Relaxed structures from a DFT study of Zn substituting for Sc at the Σ5 (210)[001] symmetric tilt grain boundary in L12 Al3Sc

They can include metastable forms and reference structures, such as a clean host or a free molecule. Learned potentials proposed many of the starting structures, and made any amorphous part.

A slab (Al126Sc41Zn), relaxed in r2SCAN with the first 24 atoms held:
168
Lattice="12.2598 0 0 0 9.1379 0 0 0 38.92" pbc="T T F"
Al 0.001 6.84 17.536
Al 4.088 6.84 17.536
Al 8.174 6.84 17.536
Al 2.044 8.568 18.208
Al 6.131 8.568 18.208
Al 10.217 8.568 18.208
Sc 0.001 3.914 18.576
Sc 4.088 3.914 18.576
Sc 8.174 3.914 18.576
Al 2.044 6.105 19.265
Al 6.131 6.105 19.265
Al 10.217 6.105 19.265
Al 2.044 1.536 19.653
Al 6.131 1.536 19.653
Al 10.217 1.536 19.653
Sc 0.001 8.483 20.342
Sc 4.088 8.483 20.342
Sc 8.174 8.483 20.342
Al 2.044 3.999 20.71
Al 6.131 3.999 20.71
Al 10.217 3.999 20.71
Al 0.001 2.271 21.382
Al 4.088 2.271 21.382
Al 8.174 2.271 21.382
Al 2.038 7.718 6.494
Al 6.125 7.718 6.493
Al 10.211 7.718 6.494
Sc 4.083 0.462 7.275
Sc 8.169 0.462 7.275
Sc 12.256 0.462 7.275
Al 2.037 5.131 7.481
Al 6.124 5.131 7.48
Al 10.211 5.131 7.481
Al 4.082 6.809 8.113
Al 8.169 6.809 8.113
Al 12.255 6.809 8.113
Al 2.041 2.308 8.269
Al 6.128 2.308 8.269
Al 10.214 2.308 8.269
Al 2.04 8.656 9.121
Al 6.126 8.656 9.121
Al 10.213 8.656 9.121
Sc 4.083 4.128 9.24
Sc 8.17 4.128 9.24
Sc 12.256 4.128 9.24
Al 4.083 1.377 10.039
Al 8.17 1.377 10.039
Al 12.257 1.377 10.039
Al 2.039 5.964 10.129
Al 6.126 5.964 10.128
Al 10.212 5.964 10.128
Al 2.04 3.197 11.016
Al 6.127 3.197 11.016
Al 10.214 3.197 11.016
Sc 4.083 7.787 11.019
Sc 8.169 7.787 11.019
Sc 12.256 7.787 11.019
Al 2.041 0.475 11.907
Al 6.127 0.475 11.907
Al 10.214 0.475 11.907
Al 4.083 5.045 11.953
Al 8.17 5.045 11.953
Al 12.257 5.045 11.953
Sc 4.084 2.298 12.839
Sc 8.171 2.298 12.84
Sc 12.257 2.298 12.84
Al 2.041 6.865 12.86
Al 6.128 6.865 12.86
Al 10.214 6.865 12.86
Al 2.041 4.128 13.8
Al 6.128 4.128 13.8
Al 10.214 4.128 13.8
Al 4.084 8.694 13.767
Al 8.17 8.694 13.767
Al 12.257 8.694 13.767
Al 2.04 1.369 14.646
Al 6.127 1.369 14.645
Al 10.214 1.369 14.646
Sc 4.085 5.963 14.721
Sc 8.171 5.963 14.721
Sc 12.258 5.963 14.722
Al -0.001 3.231 15.62
Al 4.085 3.231 15.619
Al 8.173 3.231 15.62
Al 2.041 7.78 15.587
Al 6.127 7.781 15.587
Al 10.214 7.78 15.587
Sc 0 0.466 16.506
Sc 4.086 0.467 16.507
Sc 8.173 0.467 16.507
Al 2.043 5.036 16.596
Al 6.129 5.037 16.596
Al 10.215 5.036 16.596
Al 2.043 2.369 17.192
Al 6.13 2.37 17.192
Al 10.217 2.369 17.192
Al 2.043 6.942 21.726
Al 6.13 6.942 21.727
Al 10.217 6.942 21.726
Al 2.042 0.469 22.322
Al 6.129 0.47 22.325
Al 10.216 0.469 22.323
Sc -0.001 5.038 22.414
Sc 4.088 5.04 22.409
Sc 8.172 5.04 22.41
Al 2.042 3.214 23.331
Al 6.127 3.215 23.337
Al 10.212 3.213 23.331
Al -0.001 7.805 23.305
Al 4.085 7.804 23.302
Al 8.174 7.804 23.302
Sc 4.075 1.396 24.203
Sc 8.181 1.395 24.204
Sc 12.258 1.402 24.191
Al 2.042 5.946 24.277
Al 6.128 5.941 24.276
Al 10.213 5.945 24.277
Al 2.029 8.699 25.137
Al 6.128 8.7 25.116
Al 10.228 8.7 25.138
Al 4.083 4.13 25.151
Al 8.172 4.13 25.151
Al 12.258 4.128 25.154
Al 2.033 2.294 26.068
Al 6.128 2.304 26.053
Al 10.222 2.293 26.068
Sc 4.082 6.871 26.082
Sc 8.174 6.871 26.084
Sc 12.258 6.867 26.071
Al 4.073 0.482 26.963
Al 8.18 0.482 26.964
Al 12.257 0.456 27.032
Al 6.129 5.042 27.004
Al 2.033 5.064 27.018
Al 10.223 5.065 27.018
Sc 4.072 3.228 27.896
Sc 8.182 3.228 27.896
Sc 12.256 3.239 27.876
Al 6.128 7.761 27.884
Al 1.98 7.808 27.965
Al 10.276 7.807 27.967
Al 2 1.363 28.788
Al 6.127 1.406 28.78
Al 10.252 1.361 28.787
Al 4.098 5.942 28.876
Al 8.157 5.942 28.877
Al 12.257 6.047 28.9
Sc 4.124 8.69 29.655
Sc 8.129 8.69 29.656
Al 2.023 4.09 29.778
Al 6.127 4.071 29.796
Al 10.232 4.089 29.78
Al 12.257 2.18 30.677
Al 6.127 6.839 30.651
Al 2.082 6.886 30.653
Al 10.172 6.885 30.658
Al 4.077 2.22 30.783
Al 8.176 2.218 30.787
Al 2.053 0.485 31.384
Al 10.198 0.485 31.382
Al 6.124 0.56 31.438
Zn 12.256 8.082 31.504
Sc 4.055 4.972 31.633
Sc 8.198 4.97 31.638
Sc 12.258 5.036 31.634
Al 1.973 3.075 32.386
Al 6.122 3.128 32.418
Al 10.28 3.074 32.386
